Relaxed crystal structures

MnTi3N3 (P4/mmm), relaxed in r2SCAN:
{"group": "P4/mmm", "cell": {"a": 2.989, "c": 7.972}, "sites": [["Mn", "1a", 0, 0, 0], ["Ti", "2h", 0.5, 0.5, 0.2314], ["Ti", "1b", 0, 0, 0.5], ["N", "2g", 0, 0, 0.2411], ["N", "1d", 0.5, 0.5, 0.5]]}

La3CrN3 (P63/m), relaxed in r2SCAN:
{"group": "P6_3/m", "cell": {"a": 7.499, "c": 5.292}, "sites": [["La", "6h", 0.3656, 0.0975, 0.25], ["Cr", "2c", "1/3", "2/3", 0.25], ["N", "6h", 0.102, 0.689, 0.25]]}

La3MnN3 (Cmcm), relaxed in r2SCAN:
{"group": "Cmcm", "cell": {"a": 8.914, "b": 10.457, "c": 5.377}, "sites": [["La", "8g", 0.2165, 0.1212, 0.25], ["La", "4c", 0, 0.3873, 0.25], ["Mn", "4c", 0, 0.181, 0.75], ["N", "8g", 0.2164, 0.1335, 0.75], ["N", "4c", 0, 0.38, 0.75]]}

FeTi3N3 (P4/mmm), relaxed in r2SCAN:
{"group": "P4/mmm", "cell": {"a": 2.977, "c": 7.818}, "sites": [["Fe", "1a", 0, 0, 0], ["Ti", "2h", 0.5, 0.5, 0.2188], ["Ti", "1b", 0, 0, 0.5], ["N", "2g", 0, 0, 0.2394], ["N", "1d", 0.5, 0.5, 0.5]]}

CrTi3N3 (P4/mmm), relaxed in r2SCAN:
{"group": "P4/mmm", "cell": {"a": 2.983, "c": 8.121}, "sites": [["Cr", "1a", 0, 0, 0], ["Ti", "2h", 0.5, 0.5, 0.2404], ["Ti", "1b", 0, 0, 0.5], ["N", "2g", 0, 0, 0.2431], ["N", "1d", 0.5, 0.5, 0.5]]}

MnHf3N3 (P4/mmm), relaxed in r2SCAN:
{"group": "P4/mmm", "cell": {"a": 3.184, "c": 8.221}, "sites": [["Mn", "1a", 0, 0, 0], ["Hf", "2h", 0.5, 0.5, 0.2063], ["Hf", "1b", 0, 0, 0.5], ["N", "2g", 0, 0, 0.2369], ["N", "1d", 0.5, 0.5, 0.5]]}
